Relaxed surfaces of PbY7Ga16 (P6/mmm)

Miller indices refer to the conventional cell with roughly a = 8.4 Å, c = 8.4 Å. A slab's termination, or an adsorbate's site, needn't be the most stable one. Unless it was free, the lattice is the bulk crystal's, which may come from another functional.

A (10-11) slab (32 Ga, 2 Pb and 14 Y atoms), relaxed in r2SCAN with the first 24 atoms held:
48
Lattice="8.3816 0 0 4.1908 11.0855 0 0 0 24.6279" pbc="T T F"
Ga 4.191 1.5 10.385
Ga 8.382 1.682 10.569
Ga 6.269 7.211 10.57
Ga 10.494 7.211 10.57
Y 2.095 3.956 10.938
Y 6.286 3.956 10.938
Y 4.191 9.499 10.938
Y 8.382 9.499 10.938
Ga 2.078 0.702 11.307
Ga 6.304 0.702 11.307
Ga 4.191 6.23 11.307
Ga 8.382 6.412 11.492
Ga 8.382 4.646 13.136
Ga 6.269 10.19 13.151
Ga 10.494 10.19 13.151
Ga 4.191 4.854 13.29
Pb 4.191 1.58 13.681
Y 8.382 1.58 13.681
Y 6.286 7.122 13.681
Y 10.477 7.122 13.681
Ga 8.382 9.391 14.073
Ga 2.078 4.055 14.212
Ga 6.304 4.055 14.212
Ga 4.191 9.599 14.227
Ga 2.116 4.229 7.763
Ga 6.266 4.229 7.763
Ga 4.191 9.794 7.774
Ga 8.382 9.992 7.868
Y 2.055 0.836 8.263
Y 6.327 0.836 8.263
Pb 8.382 6.329 8.296
Y 4.191 6.357 8.26
Ga 8.382 3.062 8.417
Ga 4.191 3.238 8.659
Ga 6.271 8.884 8.695
Ga 10.492 8.884 8.695
Ga 4.191 7.948 16.119
Ga 8.382 7.964 16.13
Ga 2.058 2.473 16.22
Ga 6.324 2.473 16.22
Y 4.191 4.751 16.349
Y 8.382 4.771 16.341
Y 6.283 10.29 16.317
Y 10.481 10.29 16.317
Ga 4.191 1.339 16.701
Ga 8.382 1.261 16.788
Ga 6.284 6.832 16.774
Ga 10.479 6.832 16.774

A (10-11) slab (64 Ga, 4 Pb and 28 Y atoms), relaxed in r2SCAN with the first 32 atoms held:
96
Lattice="11.8512 0 0 5.9234 15.6802 0 0 0 26.2724" pbc="T T F"
Ga 8.784 3.321 11.338
Ga 5.82 11.161 11.338
Ga 3.058 3.378 11.477
Ga 7.497 7.315 11.492
Ga 13.415 7.33 11.477
Ga 11.946 11.218 11.477
Ga 10.451 15.17 11.477
Ga 16.384 15.155 11.492
Ga 5.845 6.69 13.136
Ga 14.732 14.53 13.136
Ga 1.564 2.813 13.321
Ga 7.497 2.834 13.32
Ga 11.921 6.765 13.321
Ga 4.533 10.674 13.32
Ga 10.451 10.653 13.321
Ga 8.957 14.606 13.321
Y 4.439 1.678 13.69
Y 10.365 1.678 13.69
Y 2.957 5.598 13.69
Y 8.883 5.598 13.69
Y 7.401 9.518 13.69
Y 13.327 9.518 13.69
Y 5.919 13.438 13.69
Y 11.845 13.438 13.69
Ga 1.381 0.522 14.059
Ga 7.315 0.544 14.058
Ga 5.845 4.431 14.058
Ga 4.351 8.384 14.058
Ga 10.269 8.362 14.059
Ga 14.732 12.271 14.058
Ga 11.921 4.507 14.243
Ga 8.957 12.347 14.243
Ga 10.67 8.472 7.834
Ga 1.747 0.709 7.862
Ga 7.692 0.668 7.86
Ga 6.193 4.575 7.864
Ga 4.727 8.503 7.882
Ga 15.112 12.447 7.882
Ga 9.144 12.414 8.035
Y 7.386 7.249 8.23
Y 16.286 15.143 8.245
Y 8.881 3.361 8.262
Ga 4.288 6.101 8.336
Y 5.916 11.194 8.266
Y 11.878 11.165 8.339
Y 10.372 15.157 8.336
Ga 11.798 2.306 8.449
Y 3.031 3.283 8.392
Ga 10.351 6.089 8.435
Y 13.324 7.39 8.394
Ga 8.797 9.977 8.357
Ga 7.286 14.02 8.381
Ga 5.883 2.215 8.466
Ga 14.78 10.078 8.465
Ga 13.286 13.986 8.476
Ga 8.775 5.581 10.344
Ga 7.278 9.436 10.328
Ga 10.293 1.635 10.369
Ga 5.794 13.421 10.352
Ga 4.488 1.687 10.492
Ga 3.113 5.658 10.515
Ga 13.373 9.545 10.488
Ga 11.968 13.484 10.525
Pb 11.838 4.493 10.81
Y 10.371 8.394 10.939
Y 1.47 0.561 10.971
Y 7.389 0.557 10.975
Y 5.911 4.457 10.977
Y 4.412 8.4 10.984
Y 14.788 12.312 10.984
Pb 8.762 12.258 11.074
Ga 8.661 7.753 15.708
Ga 4.288 3.859 15.948
Ga 11.682 15.634 15.944
Ga 10.279 3.947 15.997
Ga 14.671 7.777 15.956
Ga 7.356 11.684 16.005
Ga 13.188 11.704 15.958
Ga 0.08 0.029 16.193
Pb 14.819 14.6 16.334
Y 1.455 2.736 16.378
Y 7.394 2.862 16.372
Pb 5.978 6.731 16.395
Y 11.745 6.793 16.428
Y 10.336 10.52 16.431
Y 4.479 10.574 16.382
Y 8.826 14.585 16.379
Ga 2.485 5.431 16.76
Ga 13.097 9.43 16.83
Ga 11.375 13.249 16.755
Ga 4.164 1.577 16.85
Ga 10.13 1.639 16.871
Ga 5.692 13.308 16.866
Ga 8.784 5.615 17.182
Ga 7.337 9.44 17.177
Ga 9.41 8.04 18.158

A (0001) slab (32 Ga, 2 Pb and 14 Y atoms), relaxed in r2SCAN with the first 24 atoms held:
48
Lattice="8.3816 0 0 -4.1908 7.2587 0 0 0 30.0968" pbc="T T F"
Ga 2.113 1.22 11.85
Ga 6.269 1.22 11.85
Ga 0 2.44 11.85
Ga 4.191 4.819 11.85
Ga -2.078 6.039 11.85
Ga 2.078 6.039 11.85
Ga 4.191 2.42 12.108
Ga 0 4.839 12.108
Pb 0 0 14.068
Y 4.191 0 14.068
Y -2.095 3.629 14.068
Y 2.095 3.629 14.068
Ga 4.191 2.42 16.029
Ga 0 4.839 16.029
Ga 2.113 1.22 16.287
Ga 6.269 1.22 16.287
Ga 0 2.44 16.287
Ga 4.191 4.819 16.287
Ga -2.078 6.039 16.287
Ga 2.078 6.039 16.287
Y 0 0 18.258
Y 4.191 0 18.258
Y -2.095 3.629 18.258
Y 2.095 3.629 18.258
Ga 4.191 2.42 7.968
Ga 0 4.839 7.968
Ga 2.1 1.213 8.068
Ga 6.282 1.213 8.068
Ga 0 2.425 8.068
Ga 4.191 4.834 8.068
Ga -2.091 6.046 8.068
Ga 2.091 6.046 8.068
Y 0 0 9.844
Y 4.191 0 9.836
Y -2.095 3.629 9.836
Y 2.095 3.629 9.836
Ga 2.102 1.214 20.229
Ga 6.279 1.214 20.229
Ga 0 2.427 20.229
Ga 4.191 4.831 20.229
Ga -2.089 6.045 20.229
Ga 2.089 6.045 20.229
Ga 4.191 2.42 20.453
Ga 0 4.839 20.453
Y 4.191 0 22.154
Y -2.095 3.629 22.154
Y 2.095 3.629 22.154
Pb 0 0 22.313

A (11-22) slab (64 Ga, 4 Pb and 28 Y atoms), relaxed in r2SCAN with the first 36 atoms held:
96
Lattice="11.8512 0 0 0 14.5174 0 0 0 27.3413" pbc="T T F"
Ga 11.773 1.22 12.089
Ga 11.748 6.039 12.114
Ga 11.748 8.479 12.114
Ga 11.773 13.298 12.089
Y 2.96 0 12.189
Y 8.885 0 12.189
Pb 2.96 7.259 12.189
Y 8.885 7.259 12.189
Ga 5.998 1.22 12.289
Ga 6.022 6.039 12.265
Ga 6.022 8.479 12.265
Ga 5.998 13.298 12.289
Ga 4.345 2.42 13.576
Ga 10.278 2.44 13.583
Ga 4.345 12.098 13.576
Ga 10.278 12.078 13.583
Y 1.478 3.629 13.671
Y 7.403 3.629 13.671
Y 1.478 10.888 13.671
Y 7.403 10.888 13.671
Ga 4.528 4.819 13.758
Ga 10.461 4.839 13.766
Ga 4.528 9.698 13.758
Ga 10.461 9.678 13.766
Ga 8.784 1.22 15.077
Ga 8.809 6.039 15.052
Ga 8.809 8.479 15.052
Ga 8.784 13.298 15.077
Y 5.921 0 15.152
Pb 11.847 0 15.152
Ga 3.058 1.22 15.227
Y 5.921 7.259 15.152
Y 11.847 7.259 15.152
Ga 3.058 13.298 15.227
Ga 3.034 6.039 15.252
Ga 3.034 8.479 15.252
Ga 4.622 12.051 7.823
Ga 10.648 12.115 7.83
Ga 4.811 9.623 7.919
Ga 10.651 9.663 7.859
Y 1.496 10.894 7.927
Y 7.452 10.932 7.964
Ga 2.889 8.436 8.923
Ga 2.851 13.383 8.954
Ga 8.861 8.443 9.057
Ga 3.177 1.327 9.179
Ga 9.158 6.015 9.318
Y 5.96 7.316 9.328
Y 11.834 7.329 9.293
Ga 9.094 13.317 9.302
Y 0.039 14.443 9.271
Pb 5.864 14.405 9.285
Ga 9.36 1.314 9.384
Ga 3.217 6.038 9.379
Ga 1.391 4.817 10.472
Ga 7.347 4.852 10.536
Y 4.451 3.628 10.688
Y 10.367 3.696 10.705
Ga 1.466 9.685 10.665
Ga 7.452 9.665 10.72
Ga 1.607 2.403 10.785
Ga 7.575 2.426 10.794
Y 10.359 10.848 10.798
Y 4.444 10.896 10.781
Ga 1.63 12.14 10.793
Ga 7.513 12.114 10.795
Y 4.448 3.59 16.543
Ga 1.325 4.881 16.548
Ga 7.293 4.855 16.546
Ga 7.231 9.685 16.548
Ga 7.354 2.406 16.622
Y 10.362 3.638 16.56
Ga 1.348 9.661 16.556
Y 4.44 10.954 16.636
Ga 1.49 2.426 16.677
Y 10.355 10.887 16.654
Ga 7.46 12.11 16.805
Ga 1.565 12.075 16.869
Y 2.973 0.071 18.048
Y 8.846 0.057 18.013
Ga 5.712 6.059 18.039
Ga 5.447 8.573 17.958
Ga 5.648 13.274 18.023
Ga 11.59 13.297 17.962
Pb 8.942 7.146 18.057
Y 2.916 7.185 18.07
Ga 11.629 8.586 18.162
Ga 5.946 1.184 18.285
Ga 0.066 1.177 18.418
Ga 0.104 6.124 18.388
Ga 9.996 2.364 19.422
Y 1.459 3.635 19.415
Y 7.355 3.673 19.378
Ga 4.156 2.405 19.483
Ga 10.184 4.792 19.518
Ga 4.159 4.856 19.511

A (10-12) slab (48 Ga, 3 Pb and 21 Y atoms), relaxed in r2SCAN with the first 30 atoms held:
72
Lattice="8.3816 0 0 0 16.7617 0 0 0 26.7939" pbc="T T F"
Ga 2.078 10.527 11.278
Ga 6.304 10.527 11.278
Ga 0 0.966 11.674
Ga 0 9.359 11.654
Ga 4.191 1.113 11.887
Ga 4.191 9.471 11.888
Pb 0 4.188 12.375
Y 4.191 4.188 12.375
Y 0 12.569 12.375
Y 4.191 12.569 12.375
Ga 4.191 7.264 12.864
Ga 4.191 15.667 12.863
Ga 0 7.41 13.077
Ga 0 15.779 13.097
Ga 2.078 14.611 13.473
Ga 6.304 14.611 13.473
Ga 2.113 6.354 13.687
Ga 6.269 6.354 13.687
Y 2.095 1.045 14.19
Y 6.286 1.045 14.19
Y 2.095 9.426 14.19
Y 6.286 9.426 14.19
Ga 2.078 12.498 14.692
Ga 6.304 12.498 14.692
Ga 2.113 4.241 14.907
Ga 6.269 4.241 14.907
Ga 4.191 3.072 15.283
Ga 4.191 11.441 15.302
Ga 0 3.184 15.516
Ga 0 11.588 15.516
Ga 2.096 0.552 8.033
Ga 6.285 0.552 8.033
Ga 4.191 16.068 8.476
Ga 0 16.051 8.557
Y 4.191 2.327 8.833
Ga 0 13.587 8.782
Y 0 2.318 8.881
Pb 4.191 10.521 8.957
Y 0 10.719 9.043
Ga 4.191 5.631 9.502
Ga 4.191 13.783 9.503
Ga 0 5.539 9.581
Ga 2.129 4.344 9.787
Ga 6.253 4.344 9.787
Ga 2.034 12.687 10.045
Ga 6.347 12.687 10.045
Y 2.103 7.365 10.641
Y 6.279 7.365 10.641
Y 2.101 15.636 10.645
Y 6.28 15.636 10.645
Ga 2.118 2.052 10.978
Ga 6.264 2.052 10.978
Y 4.191 6.373 15.946
Y 0 14.701 15.949
Pb 4.191 14.776 15.93
Y 0 6.342 15.95
Ga 0 0.918 16.507
Ga 4.191 1.013 16.841
Ga 0 9.466 17
Ga 2.101 8.247 17.066
Ga 6.28 8.247 17.066
Ga 4.191 9.52 17.079
Ga 2.07 16.461 17.18
Ga 6.311 16.461 17.18
Y 2.089 11.434 17.497
Y 6.293 11.434 17.497
Y 2.088 2.961 17.709
Y 6.294 2.961 17.709
Ga 2.101 5.927 18.071
Ga 6.281 5.927 18.071
Ga 0 4.701 18.625
Ga 4.191 4.723 18.629
